Relaxed crystal structures

KLuBeF6 (P21/m), relaxed in HSE06:
{"group": "P2_1/m", "cell": {"a": 6.38, "b": 5.737, "c": 7.036, "beta": 113.21}, "sites": [["K", "2e", 0.0717, 0.25, 0.2041], ["Lu", "2e", 0.3903, 0.25, 0.8204], ["Be", "2e", 0.7692, 0.25, 0.5381], ["F", "2e", 0.566, 0.25, 0.6011], ["F", "2e", 0.994, 0.25, 0.7356], ["F", "4f", 0.2359, 0.5322, 0.5941], ["F", "4f", 0.322, 0.5015, 0.0316]]}

K2ThF6 (P-62m), relaxed in HSE06:
{"group": "P-62m", "cell": {"a": 6.627, "c": 3.828}, "sites": [["Th", "1a", 0, 0, 0], ["K", "2d", "1/3", "2/3", 0.5], ["F", "3f", 0.6562, 0, 0], ["F", "3g", 0.2274, 0, 0.5]]}

KAsF6 (R-3), relaxed in HSE06:
{"group": "R-3", "cell": {"a": 7.539, "c": 7.367}, "sites": [["As", "3a", 0, 0, 0], ["K", "3b", 0, 0, 0.5], ["F", "18f", 0.1201, 0.215, 0.1376]]}

KBiF6 (R-3), relaxed in HSE06:
{"group": "R-3", "cell": {"a": 7.738, "c": 7.877}, "sites": [["Bi", "3a", 0, 0, 0], ["K", "3b", 0, 0, 0.5], ["F", "18f", 0.0708, 0.2321, 0.1514]]}

KAsF6 (R-3), relaxed in HSE06:
{"group": "R-3", "cell": {"a": 5.809, "c": 15.45}, "sites": [["As", "3a", 0, 0, 0], ["K", "3b", 0, 0, 0.5], ["F", "18f", 0.0141, 0.2503, 0.0648]]}

KPF6 (R-3), relaxed in HSE06:
{"group": "R-3", "cell": {"a": 5.578, "c": 14.856}, "sites": [["P", "3a", 0, 0, 0], ["K", "3b", 0, 0, 0.5], ["F", "18f", -0.0166, 0.2273, 0.0626]]}

KTaF6 (Fm-3m), relaxed in HSE06:
{"group": "Fm-3m", "cell": {"a": 9.159}, "sites": [["K", "4a", 0, 0, 0], ["Ta", "4b", 0.5, 0.5, 0.5], ["F", "24e", 0.2922, 0, 0]]}

KAsF6 (P-31c), relaxed in HSE06:
{"group": "P-31c", "cell": {"a": 5.703, "c": 10.465}, "sites": [["K", "2b", 0, 0, 0], ["As", "2c", "1/3", "2/3", 0.25], ["F", "12i", 0.3322, 0.4182, 0.1542]]}

KSbF6 (P-31c), relaxed in HSE06:
{"group": "P-31c", "cell": {"a": 6.05, "c": 11.008}, "sites": [["Sb", "2b", 0, 0, 0], ["K", "2c", "1/3", "2/3", 0.25], ["F", "12i", 0.0544, 0.2775, 0.0993]]}

KTaF6 (R-3), relaxed in HSE06:
{"group": "R-3", "cell": {"a": 7.632, "c": 7.928}, "sites": [["Ta", "3a", 0, 0, 0], ["K", "3b", 0, 0, 0.5], ["F", "18f", 0.0847, 0.2301, 0.1414]]}
